Relaxed structures from a DFT study of the reaction O-H* + O-AlMeCl* → (O)2AlCl* + CH4 (later ligand exchange; following O-H* + AlMe2Cl → O-AlMeCl* + CH4; the grafted Al is bonded to one O and one OH of the surface) on amorphous SiO2 with 4.1 OH per nm²

They can include metastable forms and reference structures, such as a clean host or a free molecule. Learned potentials proposed many of the starting structures, and made any amorphous part.

A slab (AlCClH14O60Si29), relaxed in r2SCAN+rVV10 with the first 34 atoms held:
106
Lattice="12.0481 0 0 -0.1842 12.0409 0 0 0 25" pbc="T T F"
H 6.495 8.504 6
H 1.397 2.37 6.221
H 5.891 4.253 6.189
H 11.44 11.547 6.236
O 0.269 11.591 6.618
O 0.771 2.226 6.933
O 8.161 3.645 7.092
H 10.633 4.226 7.212
Si 6.606 3.958 7.436
Si 6.571 8.685 7.449
Si 0.771 0.764 7.654
O 7.192 10.182 7.744
H 2.94 4.14 7.884
Si 9.444 3.98 8.027
O 5.941 2.668 8.148
O 7.549 7.546 8.092
O 5.076 8.57 8.086
O 2.237 0.405 8.21
O 6.488 5.182 8.481
O 9.145 0.083 8.704
O 11.695 0.874 8.784
O 9.067 5.368 8.81
O 3.884 10.753 8.875
O 9.703 2.679 8.951
Si 7.654 6.183 8.968
Si 7.948 10.878 9.001
Si 3.326 0.06 9.347
Si 10.2 1.178 9.301
Si 4.285 9.267 9.312
O 8.806 9.659 9.647
O 2.968 8.441 9.835
O 6.863 11.426 10.101
O 5.329 9.28 10.562
O 2.308 11.819 10.685
Si 3.01 4.301 9.331
O 3.007 5.896 9.466
O 4.471 1.165 9.66
Si 5.358 2.518 9.662
O 4.383 3.751 9.986
O 1.806 3.595 10.155
O 7.324 6.408 10.541
Si 2.841 7.023 10.581
O 6.534 2.626 10.789
O 10.343 1.094 10.902
Si 9.201 9.473 11.216
O 1.402 6.79 11.292
O 11.737 3.273 11.55
O 10.684 9.998 11.498
O 4.13 7.034 11.581
Si 1.306 3.32 11.675
O 8.995 7.96 11.718
Si 7.109 11.49 11.702
O 9.05 3.186 11.754
Si 10.46 2.363 11.912
Si 4.957 8.404 11.913
Si 7.619 2.445 11.975
Si 7.652 7.081 11.965
Si 2.011 0.291 12.14
O 7.952 0.868 12.055
O 8.182 10.365 12.103
O 1.963 1.924 12.215
O 0.329 11.807 12.363
O 6.405 7.991 12.492
O 1.7 4.581 12.645
O 5.865 11.319 12.721
Si 1.177 6.129 12.768
Si 11.434 10.587 12.805
O 3.981 9.269 12.857
O 7.937 6.048 13.184
O 0.259 9.342 13.343
O 2.768 11.631 13.263
O 10.705 1.834 13.406
O 11.723 6.144 13.383
O 7.135 2.798 13.487
O 1.971 7.193 13.72
O 10.361 11.234 13.863
Si 3.37 10.289 13.96
Si 1.176 8.475 14.371
Si 5.953 11.284 14.369
Si 10.332 0.695 14.49
H 8.027 10.427 14.51
Si 8.269 6.515 14.711
O 9.721 7.217 14.739
Si 7.398 1.859 14.797
O 6.239 0.755 14.913
O 8.774 1.002 14.857
Si 11.228 6.601 14.892
O 2.293 9.514 14.889
O 7.142 10.29 14.871
O 4.577 10.701 14.94
H 7.044 8.363 15.19
O 7.134 7.416 15.384
O 0.148 7.812 15.424
H 7.833 4.377 15.698
O 8.455 5.167 15.682
O 11.271 0.759 15.789
O 11.192 5.387 15.915
O 7.295 2.918 16.035
H 11.131 1.487 16.408
H 7.839 2.707 16.814
Al 9.864 5.105 16.992
Cl 9.869 3.038 17.679
H 9.17 7.368 17.913
C 9.433 6.402 18.355
H 8.585 6.09 18.97
H 10.275 6.577 19.029

A slab (AlCClH14O60Si29), relaxed in r2SCAN+rVV10 with the first 34 atoms held:
106
Lattice="12.0481 0 0 -0.1842 12.0409 0 0 0 25" pbc="T T F"
H 6.495 8.504 6
H 1.397 2.37 6.221
H 5.891 4.253 6.189
H 11.44 11.547 6.236
O 0.269 11.591 6.618
O 0.771 2.226 6.933
O 8.161 3.645 7.092
H 10.633 4.226 7.212
Si 6.606 3.958 7.436
Si 6.571 8.685 7.449
Si 0.771 0.764 7.654
O 7.192 10.182 7.744
H 2.94 4.14 7.884
Si 9.444 3.98 8.027
O 5.941 2.668 8.148
O 7.549 7.546 8.092
O 5.076 8.57 8.086
O 2.237 0.405 8.21
O 6.488 5.182 8.481
O 9.145 0.083 8.704
O 11.695 0.874 8.784
O 9.067 5.368 8.81
O 3.884 10.753 8.875
O 9.703 2.679 8.951
Si 7.654 6.183 8.968
Si 7.948 10.878 9.001
Si 3.326 0.06 9.347
Si 10.2 1.178 9.301
Si 4.285 9.267 9.312
O 8.806 9.659 9.647
O 2.968 8.441 9.835
O 6.863 11.426 10.101
O 5.329 9.28 10.562
O 2.308 11.819 10.685
Si 2.995 4.287 9.329
O 2.991 5.884 9.448
O 4.477 1.164 9.663
Si 5.362 2.522 9.678
O 4.371 3.748 9.985
O 1.789 3.573 10.15
O 7.319 6.445 10.527
Si 2.852 7.014 10.562
O 10.298 1.069 10.906
O 6.497 2.655 10.861
Si 9.226 9.501 11.208
O 1.412 6.791 11.269
O 4.154 7.007 11.547
O 10.715 10.009 11.474
O 11.722 3.209 11.571
Si 1.292 3.286 11.672
O 9.01 7.993 11.722
Si 7.089 11.461 11.707
O 9.024 3.157 11.791
Si 10.429 2.321 11.937
Si 7.657 7.13 11.938
Si 4.946 8.394 11.902
Si 2.022 0.274 12.149
O 7.845 0.859 12.111
Si 7.585 2.442 12.056
O 8.23 10.404 12.097
O 1.977 1.908 12.223
O 0.337 11.8 12.372
O 6.4 8.007 12.493
O 1.672 4.563 12.622
Si 1.154 6.109 12.723
O 5.847 11.163 12.695
O 3.907 9.209 12.826
Si 11.46 10.561 12.8
O 7.972 6.068 13.113
O 11.671 6.17 13.27
O 0.267 9.294 13.306
O 2.762 11.59 13.273
O 10.647 1.777 13.429
O 7.218 2.79 13.628
O 1.94 7.129 13.726
O 10.415 11.172 13.899
Si 3.33 10.221 13.955
Si 5.926 11.17 14.344
Si 1.137 8.414 14.362
Si 10.302 0.624 14.51
H 7.652 4.236 14.621
Si 8.208 6.382 14.688
H 8.026 10.5 14.699
O 6.169 0.659 14.809
O 8.723 0.798 14.83
Si 7.375 1.713 14.917
Si 11.291 6.429 14.855
O 2.248 9.456 14.891
O 7.126 10.21 14.89
O 4.56 10.57 14.925
O 9.724 6.803 14.983
H 7.147 8.329 15.234
O 7.942 4.865 15.327
O 7.166 7.368 15.38
O 0.074 7.744 15.381
O 11.706 5.098 15.636
O 11.204 0.762 15.833
O 7.272 2.537 16.253
H 11.021 1.497 16.43
H 11.189 4.726 16.368
Al 7.855 3.972 17.003
Cl 9.912 3.557 17.606
H 5.809 5.161 17.912
C 6.842 5.032 18.246
H 7.268 6.033 18.361
H 6.815 4.581 19.24

A slab (AlCClH14O60Si29), relaxed in r2SCAN+rVV10 with the first 34 atoms held:
106
Lattice="12.0481 0 0 -0.1842 12.0409 0 0 0 25" pbc="T T F"
H 6.495 8.504 6
H 1.397 2.37 6.221
H 5.891 4.253 6.189
H 11.44 11.547 6.236
O 0.269 11.591 6.618
O 0.771 2.226 6.933
O 8.161 3.645 7.092
H 10.633 4.226 7.212
Si 6.606 3.958 7.436
Si 6.571 8.685 7.449
Si 0.771 0.764 7.654
O 7.192 10.182 7.744
H 2.94 4.14 7.884
Si 9.444 3.98 8.027
O 5.941 2.668 8.148
O 7.549 7.546 8.092
O 5.076 8.57 8.086
O 2.237 0.405 8.21
O 6.488 5.182 8.481
O 9.145 0.083 8.704
O 11.695 0.874 8.784
O 9.067 5.368 8.81
O 3.884 10.753 8.875
O 9.703 2.679 8.951
Si 7.654 6.183 8.968
Si 7.948 10.878 9.001
Si 3.326 0.06 9.347
Si 10.2 1.178 9.301
Si 4.285 9.267 9.312
O 8.806 9.659 9.647
O 2.968 8.441 9.835
O 6.863 11.426 10.101
O 5.329 9.28 10.562
O 2.308 11.819 10.685
Si 3.013 4.293 9.329
O 3.031 5.891 9.442
O 4.473 1.161 9.657
Si 5.365 2.513 9.668
O 4.379 3.74 9.989
O 1.798 3.611 10.16
O 7.316 6.417 10.537
Si 2.863 7.014 10.557
O 6.529 2.623 10.802
O 10.335 1.087 10.903
O 1.414 6.783 11.249
Si 9.2 9.48 11.217
O 11.717 3.261 11.548
O 10.68 10.001 11.521
O 4.141 7.023 11.568
Si 1.284 3.311 11.67
O 8.995 7.963 11.712
Si 7.099 11.484 11.706
O 9.031 3.173 11.784
Si 10.439 2.35 11.925
Si 4.953 8.403 11.909
Si 7.593 2.434 12.017
Si 7.647 7.093 11.956
Si 2.01 0.284 12.143
O 7.936 0.859 12.055
O 8.18 10.363 12.104
O 1.949 1.919 12.211
O 0.334 11.788 12.377
O 6.399 7.995 12.498
O 1.659 4.58 12.647
Si 1.166 6.134 12.714
O 5.854 11.275 12.714
O 3.945 9.247 12.84
Si 11.415 10.595 12.835
O 7.936 6.061 13.173
O 11.68 6.214 13.263
O 2.766 11.621 13.267
O 10.705 1.824 13.416
O 0.209 9.328 13.393
O 7.098 2.781 13.515
O 1.946 7.179 13.697
O 10.364 11.249 13.903
Si 3.366 10.273 13.954
Si 1.172 8.461 14.368
Si 5.947 11.26 14.368
Si 10.272 0.714 14.513
H 8.022 10.427 14.551
Si 8.263 6.502 14.702
O 9.711 7.239 14.709
O 8.713 0.991 14.82
Si 11.206 6.64 14.767
O 6.189 0.725 14.892
Si 7.329 1.87 14.875
O 2.285 9.493 14.887
O 7.129 10.255 14.873
O 4.577 10.645 14.934
H 7.007 8.295 15.248
O 7.131 7.349 15.436
O 0.157 7.741 15.426
H 9.507 4.928 15.605
O 8.524 5.12 15.604
O 11.156 5.237 15.607
O 11.163 0.826 15.849
O 7.205 2.768 16.159
H 10.904 1.487 16.503
H 11.34 5.159 16.549
Al 7.83 4.088 17.048
H 5.837 5.55 17.62
Cl 9.779 3.489 17.847
C 6.687 5.149 18.176
H 7.213 5.999 18.618
H 6.285 4.554 19

A slab (AlCClH14O60Si29), relaxed in r2SCAN+rVV10 with the first 34 atoms held:
106
Lattice="12.0481 0 0 -0.1842 12.0409 0 0 0 25" pbc="T T F"
H 6.495 8.504 6
H 1.397 2.37 6.221
H 5.891 4.253 6.189
H 11.44 11.547 6.236
O 0.269 11.59 6.618
O 0.771 2.226 6.933
O 8.161 3.645 7.092
H 10.634 4.226 7.212
Si 6.606 3.958 7.436
Si 6.571 8.685 7.449
Si 0.771 0.764 7.654
O 7.192 10.182 7.744
H 2.94 4.14 7.884
Si 9.444 3.98 8.027
O 5.941 2.668 8.148
O 7.549 7.546 8.092
O 5.076 8.57 8.086
O 2.237 0.405 8.21
O 6.488 5.182 8.481
O 9.145 0.083 8.704
O 11.695 0.874 8.784
O 9.067 5.368 8.81
O 3.884 10.753 8.875
O 9.703 2.679 8.951
Si 7.654 6.183 8.968
Si 7.948 10.878 9
Si 3.326 0.06 9.346
Si 10.2 1.178 9.301
Si 4.285 9.267 9.312
O 8.806 9.659 9.647
O 2.968 8.441 9.835
O 6.863 11.426 10.101
O 5.329 9.28 10.562
O 2.308 11.819 10.685
Si 2.996 4.287 9.329
O 2.994 5.884 9.447
O 4.477 1.164 9.664
Si 5.362 2.522 9.678
O 4.371 3.748 9.986
O 1.789 3.574 10.149
O 7.318 6.445 10.527
Si 2.852 7.013 10.562
O 10.3 1.07 10.905
O 6.498 2.656 10.861
Si 9.225 9.5 11.208
O 1.412 6.789 11.268
O 4.153 7.007 11.548
O 10.715 10.007 11.475
O 11.722 3.211 11.569
Si 1.292 3.287 11.672
O 9.009 7.991 11.721
Si 7.089 11.462 11.707
O 9.025 3.159 11.789
Si 10.43 2.322 11.936
Si 7.655 7.129 11.938
Si 4.945 8.395 11.903
Si 2.021 0.274 12.149
O 7.848 0.86 12.109
Si 7.586 2.443 12.055
O 8.228 10.403 12.097
O 1.976 1.907 12.222
O 0.336 11.797 12.37
O 6.4 8.008 12.493
O 1.673 4.562 12.622
Si 1.155 6.108 12.723
O 5.847 11.169 12.697
O 3.908 9.211 12.827
Si 11.46 10.559 12.801
O 7.968 6.069 13.114
O 11.672 6.167 13.269
O 0.267 9.292 13.309
O 2.761 11.589 13.273
O 10.648 1.779 13.427
O 7.223 2.791 13.627
O 1.941 7.129 13.724
O 10.417 11.172 13.901
Si 3.33 10.222 13.956
Si 5.925 11.176 14.346
Si 1.139 8.412 14.363
Si 10.305 0.625 14.508
H 7.651 4.246 14.63
Si 8.205 6.391 14.688
H 8.026 10.514 14.715
O 6.172 0.665 14.813
O 8.725 0.795 14.827
Si 7.381 1.716 14.917
Si 11.286 6.429 14.851
O 2.25 9.454 14.892
O 7.126 10.217 14.892
O 4.56 10.576 14.925
O 9.722 6.815 14.974
H 7.149 8.343 15.227
O 7.937 4.878 15.335
O 7.165 7.382 15.376
O 0.078 7.737 15.382
O 11.682 5.088 15.629
O 11.207 0.766 15.83
O 7.291 2.541 16.252
H 11.034 1.503 16.427
H 11.171 4.743 16.378
Al 7.832 3.988 17.012
Cl 9.884 3.627 17.656
H 5.743 5.153 17.856
C 6.76 5.019 18.231
H 7.178 6.016 18.389
H 6.69 4.543 19.212

A slab (AlCClH14O60Si29), relaxed in r2SCAN+rVV10 with the first 34 atoms held:
106
Lattice="12.0481 0 0 -0.1842 12.0409 0 0 0 25" pbc="T T F"
H 6.495 8.504 6
H 1.397 2.37 6.221
H 5.891 4.253 6.189
H 11.44 11.547 6.236
O 0.269 11.591 6.618
O 0.771 2.226 6.933
O 8.161 3.645 7.092
H 10.633 4.226 7.212
Si 6.606 3.958 7.436
Si 6.571 8.685 7.449
Si 0.771 0.764 7.654
O 7.192 10.182 7.744
H 2.94 4.14 7.884
Si 9.444 3.98 8.027
O 5.941 2.668 8.148
O 7.549 7.546 8.092
O 5.076 8.57 8.086
O 2.237 0.405 8.21
O 6.488 5.182 8.481
O 9.145 0.083 8.704
O 11.695 0.874 8.784
O 9.067 5.368 8.81
O 3.884 10.753 8.875
O 9.703 2.679 8.951
Si 7.654 6.183 8.968
Si 7.948 10.878 9.001
Si 3.326 0.06 9.347
Si 10.2 1.178 9.301
Si 4.285 9.267 9.312
O 8.806 9.659 9.647
O 2.968 8.441 9.835
O 6.863 11.426 10.101
O 5.329 9.28 10.562
O 2.308 11.819 10.685
Si 3.011 4.301 9.331
O 3.009 5.896 9.464
O 4.471 1.164 9.659
Si 5.358 2.517 9.662
O 4.383 3.751 9.986
O 1.807 3.596 10.155
O 7.325 6.406 10.542
Si 2.842 7.023 10.579
O 6.534 2.625 10.789
O 10.342 1.093 10.902
Si 9.199 9.473 11.216
O 1.402 6.789 11.288
O 11.736 3.273 11.547
O 10.683 9.997 11.499
O 4.13 7.034 11.581
Si 1.305 3.32 11.675
O 8.994 7.96 11.719
Si 7.108 11.491 11.702
O 9.05 3.186 11.752
Si 10.46 2.364 11.911
Si 4.957 8.404 11.913
Si 7.619 2.445 11.975
Si 7.653 7.079 11.967
Si 2.01 0.291 12.14
O 7.952 0.868 12.056
O 8.179 10.364 12.103
O 1.962 1.924 12.214
O 0.326 11.808 12.361
O 6.405 7.989 12.492
O 1.697 4.581 12.644
O 5.862 11.322 12.719
Si 1.176 6.129 12.765
Si 11.432 10.588 12.806
O 3.981 9.269 12.858
O 7.938 6.047 13.187
O 0.257 9.344 13.344
O 2.765 11.63 13.263
O 10.704 1.836 13.405
O 11.719 6.149 13.374
O 7.137 2.8 13.487
O 1.969 7.192 13.718
O 10.359 11.236 13.862
Si 3.369 10.288 13.96
Si 1.175 8.474 14.37
Si 5.95 11.287 14.367
Si 10.332 0.697 14.489
H 8.023 10.428 14.504
Si 8.268 6.514 14.716
O 9.721 7.216 14.744
Si 7.399 1.861 14.797
O 6.239 0.757 14.911
O 8.775 1.005 14.859
Si 11.228 6.598 14.886
O 2.293 9.512 14.889
O 7.139 10.291 14.865
O 4.574 10.704 14.939
H 7.039 8.361 15.184
O 7.133 7.416 15.386
O 0.147 7.809 15.422
H 7.836 4.379 15.709
O 8.456 5.171 15.692
O 11.276 0.76 15.785
O 11.197 5.375 15.899
O 7.294 2.921 16.034
H 11.137 1.486 16.406
H 7.832 2.706 16.816
Al 9.879 5.098 16.989
Cl 9.868 3.03 17.673
H 9.537 7.412 17.996
C 9.499 6.386 18.374
H 8.506 6.241 18.809
H 10.221 6.317 19.192

A slab (AlClH10O60Si29), relaxed in r2SCAN+rVV10 with the first 34 atoms held:
101
Lattice="12.0481 0 0 -0.1842 12.0409 0 0 0 25" pbc="T T F"
H 6.495 8.504 6
H 1.397 2.37 6.221
H 5.891 4.253 6.189
H 11.44 11.547 6.236
O 0.269 11.59 6.618
O 0.771 2.226 6.933
O 8.161 3.645 7.092
H 10.634 4.226 7.212
Si 6.606 3.958 7.436
Si 6.571 8.685 7.449
Si 0.771 0.764 7.654
O 7.192 10.182 7.744
H 2.94 4.14 7.884
Si 9.444 3.98 8.027
O 5.941 2.668 8.148
O 7.549 7.546 8.092
O 5.076 8.57 8.086
O 2.237 0.405 8.21
O 6.488 5.182 8.481
O 9.145 0.083 8.704
O 11.695 0.874 8.784
O 9.067 5.368 8.81
O 3.884 10.753 8.875
O 9.703 2.679 8.951
Si 7.654 6.183 8.968
Si 7.948 10.878 9
Si 3.326 0.06 9.346
Si 10.2 1.178 9.301
Si 4.285 9.267 9.312
O 8.806 9.659 9.647
O 2.968 8.441 9.835
O 6.863 11.426 10.101
O 5.329 9.28 10.562
O 2.308 11.819 10.685
Si 3.015 4.298 9.331
O 3.023 5.894 9.453
O 4.472 1.162 9.659
Si 5.363 2.514 9.666
O 4.383 3.744 9.989
O 1.804 3.606 10.16
O 7.324 6.414 10.538
Si 2.854 7.019 10.57
O 6.534 2.615 10.798
O 10.342 1.09 10.904
Si 9.201 9.469 11.213
O 1.41 6.784 11.269
O 10.686 9.997 11.489
O 11.73 3.265 11.554
O 4.138 7.027 11.575
Si 1.299 3.318 11.675
O 9 7.957 11.714
Si 7.107 11.484 11.703
O 9.042 3.176 11.774
Si 10.452 2.356 11.919
Si 4.959 8.401 11.911
Si 7.608 2.434 12
Si 7.655 7.08 11.967
Si 2.013 0.289 12.141
O 7.953 0.858 12.061
O 8.183 10.359 12.101
O 1.96 1.923 12.215
O 0.328 11.807 12.367
O 6.407 7.996 12.491
O 1.676 4.582 12.651
Si 1.168 6.134 12.742
O 5.861 11.299 12.714
O 3.964 9.256 12.846
Si 11.424 10.591 12.799
O 7.933 6.046 13.178
O 11.696 6.182 13.319
O 2.767 11.625 13.265
O 10.705 1.839 13.422
O 0.238 9.344 13.352
O 7.118 2.779 13.505
O 1.954 7.189 13.709
O 10.339 11.238 13.843
Si 3.369 10.278 13.955
Si 1.168 8.473 14.363
H 8.014 10.362 14.427
Si 5.957 11.258 14.364
Si 10.297 0.688 14.489
Si 8.247 6.476 14.728
O 9.695 7.236 14.715
Si 11.194 6.636 14.819
O 7.15 10.259 14.847
O 6.235 0.716 14.918
O 8.762 1.032 14.872
Si 7.356 1.866 14.851
O 2.285 9.507 14.885
O 4.58 10.667 14.934
H 7.036 8.337 15.181
O 7.116 7.394 15.394
O 0.134 7.794 15.411
O 8.403 5.138 15.645
O 11.252 0.73 15.785
O 11.197 5.352 15.797
H 7.229 3.759 15.983
O 7.217 2.805 16.143
Al 9.828 4.554 16.369
H 11.048 1.337 16.503
Cl 10.018 3.125 17.85
